Relaxed crystal structures

Ga2ZrI6 (R-3), relaxed in r2SCAN+D4:
{"group": "R-3", "cell": {"a": 7.754, "c": 20.021}, "sites": [["Ga", "6c", 0, 0, 0.328], ["Zr", "3a", 0, 0, 0], ["I", "18f", -0.0165, 0.2943, 0.9168]]}

Li4F3 (R-3m), relaxed in r2SCAN+D4:
{"group": "R-3m", "cell": {"a": 2.826, "c": 28.887}, "sites": [["Li", "6c", 0, 0, 0.1198], ["Li", "6c", 0, 0, 0.3731], ["F", "3a", 0, 0, 0], ["F", "6c", 0, 0, 0.2538]]}

ScSbS3 (R3m), relaxed in r2SCAN+D4:
{"group": "R3m", "cell": {"a": 3.796, "c": 27.393}, "sites": [["Sc", "3a", 0, 0, 0.39], ["Sb", "3a", 0, 0, 0.5934], ["S", "3a", 0, 0, -0.0025], ["S", "3a", 0, 0, 0.7671], ["S", "3a", 0, 0, 0.2078]]}

ScSbS3 (R-3m), relaxed in r2SCAN+D4:
{"group": "R-3m", "cell": {"a": 3.808, "c": 55.157}, "sites": [["Sc", "6c", 0, 0, 0.0494], ["Sb", "6c", 0, 0, 0.447], ["S", "6c", 0, 0, 0.3618], ["S", "6c", 0, 0, 0.7462], ["S", "6c", 0, 0, 0.1398]]}
